Relaxed surfaces of Nb3V5 (Cmmm)

Miller indices refer to the conventional cell with roughly a = 3.2 Å, b = 4.5 Å, c = 17.2 Å. A slab's termination, or an adsorbate's site, needn't be the most stable one. Unless it was free, the lattice is the bulk crystal's, which may come from another functional.

A (010) slab (24 Nb and 40 V atoms), relaxed in r2SCAN:
64
Lattice="6.3254 0 0 0 17.2197 0 0 0 21.4582" pbc="T T F"
Nb 0.005 0 7.19
Nb 3.168 0 7.19
Nb 1.577 2.291 7.247
Nb 4.739 2.291 7.247
Nb 1.577 14.928 7.247
Nb 4.739 14.928 7.247
V 0.015 4.508 7.555
V 3.178 4.508 7.555
V 0.015 12.712 7.555
V 3.178 12.712 7.555
V 1.545 6.572 7.663
V 4.708 6.572 7.663
V 0.059 8.61 7.706
V 3.221 8.61 7.706
V 1.545 10.647 7.663
V 4.708 10.647 7.663
Nb 1.581 0 9.535
Nb 4.744 0 9.535
Nb 3.161 2.284 9.557
Nb 6.324 2.284 9.557
V 1.571 4.475 9.63
V 4.734 4.475 9.63
V 1.571 12.745 9.63
V 4.734 12.745 9.63
Nb 3.161 14.936 9.557
Nb 6.324 14.936 9.557
V 0 6.509 9.679
V 3.163 6.509 9.679
V 1.59 8.61 9.7
V 4.752 8.61 9.7
V 0 10.711 9.679
V 3.163 10.711 9.679
V 0.003 4.475 11.828
V 3.166 4.475 11.828
V 1.575 6.509 11.779
V 4.737 6.509 11.779
V 3.147 8.61 11.758
V 6.31 8.61 11.758
V 1.575 10.711 11.779
V 4.737 10.711 11.779
V 0.003 12.745 11.828
V 3.166 12.745 11.828
Nb 3.156 0 11.923
Nb 6.319 0 11.923
Nb 1.576 2.284 11.901
Nb 4.739 2.284 11.901
Nb 1.576 14.936 11.901
Nb 4.739 14.936 11.901
V 0.029 6.572 13.795
V 3.192 6.572 13.795
V 1.516 8.61 13.752
V 4.679 8.61 13.752
V 0.029 10.647 13.795
V 3.192 10.647 13.795
V 1.559 4.508 13.903
V 4.722 4.508 13.903
V 1.559 12.712 13.903
V 4.722 12.712 13.903
Nb 3.161 2.291 14.211
Nb 6.323 2.291 14.211
Nb 3.161 14.928 14.211
Nb 6.323 14.928 14.211
Nb 1.569 0 14.268
Nb 4.732 0 14.268

A (010) slab with O added as an adsorbate (24 Nb, 1 O and 40 V atoms, net moment 0.3 μB), relaxed in r2SCAN with the first 32 atoms held:
65
Lattice="6.3254 0 0 0 17.2197 0 0 0 21.4582" pbc="T T F"
Nb 0.005 0 5.94
Nb 3.168 0 5.94
Nb 1.577 2.291 5.997
Nb 4.739 2.291 5.997
Nb 1.577 14.928 5.997
Nb 4.739 14.928 5.997
V 0.015 4.508 6.305
V 3.178 4.508 6.305
V 0.015 12.712 6.305
V 3.178 12.712 6.305
V 1.545 6.572 6.413
V 4.708 6.572 6.413
V 1.545 10.647 6.413
V 4.708 10.647 6.413
V 0.059 8.61 6.456
V 3.221 8.61 6.456
Nb 1.581 0 8.285
Nb 4.744 0 8.285
Nb 3.161 2.284 8.307
Nb 6.324 2.284 8.307
Nb 3.161 14.936 8.307
Nb 6.324 14.936 8.307
V 1.571 4.475 8.38
V 4.734 4.475 8.38
V 0 6.509 8.429
V 3.163 6.509 8.429
V 1.59 8.61 8.45
V 4.752 8.61 8.45
V 0 10.711 8.429
V 3.163 10.711 8.429
V 1.571 12.745 8.38
V 4.734 12.745 8.38
V 1.578 6.496 10.535
V 4.745 6.504 10.545
V 3.171 8.61 10.455
V 1.578 10.723 10.535
V 4.745 10.715 10.545
Nb 4.732 2.281 10.647
V 3.152 4.466 10.579
V 6.316 4.48 10.585
V 0.005 8.61 10.561
V 6.316 12.74 10.585
V 3.152 12.754 10.579
Nb 4.732 14.939 10.647
Nb 3.149 0 10.669
Nb 6.313 0 10.668
Nb 1.568 2.285 10.651
Nb 1.568 14.935 10.651
V 0.014 6.59 12.535
V 1.861 8.61 12.527
V 4.461 8.61 12.542
V 0.014 10.63 12.535
V 1.525 4.505 12.646
V 3.199 6.491 12.551
V 3.199 10.728 12.551
V 1.525 12.715 12.646
V 4.736 4.482 12.656
V 4.736 12.738 12.656
O 0.001 8.61 12.917
Nb 1.564 0 13.008
Nb 4.717 0 13.011
Nb 3.15 2.313 12.956
Nb 6.311 2.276 12.965
Nb 3.15 14.906 12.956
Nb 6.311 14.944 12.965

A (010) slab with O added as an adsorbate (24 Nb, 1 O and 40 V atoms, net moment 0.6 μB), relaxed in r2SCAN with the first 32 atoms held:
65
Lattice="6.3254 0 0 0 17.2197 0 0 0 21.4582" pbc="T T F"
Nb 0.005 0 5.94
Nb 3.168 0 5.94
Nb 1.577 2.291 5.997
Nb 4.739 2.291 5.997
Nb 1.577 14.928 5.997
Nb 4.739 14.928 5.997
V 0.015 4.508 6.305
V 3.178 4.508 6.305
V 0.015 12.712 6.305
V 3.178 12.712 6.305
V 1.545 6.572 6.413
V 4.708 6.572 6.413
V 1.545 10.647 6.413
V 4.708 10.647 6.413
V 0.059 8.61 6.456
V 3.221 8.61 6.456
Nb 1.581 0 8.285
Nb 4.744 0 8.285
Nb 3.161 2.284 8.307
Nb 6.324 2.284 8.307
Nb 3.161 14.936 8.307
Nb 6.324 14.936 8.307
V 1.571 4.475 8.38
V 4.734 4.475 8.38
V 0 6.509 8.429
V 3.163 6.509 8.429
V 1.59 8.61 8.45
V 4.752 8.61 8.45
V 0 10.711 8.429
V 3.163 10.711 8.429
V 1.571 12.745 8.38
V 4.734 12.745 8.38
V 1.571 6.505 10.529
V 4.734 6.508 10.527
V 3.154 8.6 10.506
V 6.309 8.602 10.506
V 1.578 10.702 10.524
V 4.745 10.707 10.528
Nb 1.575 2.299 10.634
Nb 4.738 2.293 10.647
V 0 4.485 10.571
V 3.156 4.487 10.569
V 3.167 12.734 10.59
V 6.316 12.738 10.597
Nb 3.152 0.001 10.694
Nb 6.323 -0.001 10.693
Nb 1.574 14.923 10.651
Nb 4.737 14.92 10.678
V 3.193 6.572 12.542
V 1.527 8.598 12.499
V 4.695 8.602 12.512
V 0.045 10.597 12.531
V 3.182 10.597 12.513
V 1.56 4.521 12.645
V 4.716 4.527 12.645
V 0.017 6.567 12.552
V 1.558 12.69 12.599
V 4.728 12.568 12.751
Nb 4.736 0.087 12.972
Nb 0.004 2.344 12.958
Nb 3.154 2.339 12.957
Nb 3.198 14.925 13.042
Nb 6.278 14.921 13.038
Nb 1.573 0.102 13.082
O 4.74 14.023 14.015

A (010) slab with O added as an adsorbate (24 Nb, 1 O and 40 V atoms, net moment 0.8 μB), relaxed in r2SCAN with the first 32 atoms held:
65
Lattice="6.3254 0 0 0 17.2197 0 0 0 21.4582" pbc="T T F"
Nb 0.005 0 5.94
Nb 3.168 0 5.94
Nb 1.577 2.291 5.997
Nb 4.739 2.291 5.997
Nb 1.577 14.928 5.997
Nb 4.739 14.928 5.997
V 0.015 4.508 6.305
V 3.178 4.508 6.305
V 0.015 12.712 6.305
V 3.178 12.712 6.305
V 1.545 6.572 6.413
V 4.708 6.572 6.413
V 1.545 10.647 6.413
V 4.708 10.647 6.413
V 0.059 8.61 6.456
V 3.221 8.61 6.456
Nb 1.581 0 8.285
Nb 4.744 0 8.285
Nb 3.161 2.284 8.307
Nb 6.324 2.284 8.307
Nb 3.161 14.936 8.307
Nb 6.324 14.936 8.307
V 1.571 4.475 8.38
V 4.734 4.475 8.38
V 0 6.509 8.429
V 3.163 6.509 8.429
V 1.59 8.61 8.45
V 4.752 8.61 8.45
V 0 10.711 8.429
V 3.163 10.711 8.429
V 1.571 12.745 8.38
V 4.734 12.745 8.38
V 1.586 6.518 10.535
V 4.755 6.517 10.533
V 0.005 8.642 10.526
V 3.163 8.629 10.528
V 3.153 12.754 10.534
V 6.32 12.751 10.496
Nb 4.748 2.282 10.65
V 0.01 4.482 10.575
V 3.175 4.481 10.575
V 1.572 10.741 10.551
V 4.757 10.736 10.567
Nb 1.584 2.279 10.653
Nb 1.577 14.916 10.657
Nb 4.751 14.92 10.654
Nb 0.002 17.207 10.693
Nb 3.165 17.212 10.669
V 0.051 6.58 12.549
V 3.211 6.596 12.54
V 1.514 8.621 12.492
V 4.747 8.611 12.527
V 1.584 4.502 12.648
V 4.739 4.507 12.648
V 0.039 10.736 12.637
V 3.168 10.658 12.572
V 1.752 12.737 12.721
V 4.585 12.743 12.711
Nb 1.579 0.002 13.023
Nb 4.766 0.014 13.025
Nb 0.012 2.312 12.976
Nb 3.176 2.26 12.956
Nb 3.162 14.93 12.961
Nb 6.323 14.86 13.005
O 6.319 12.634 13.494
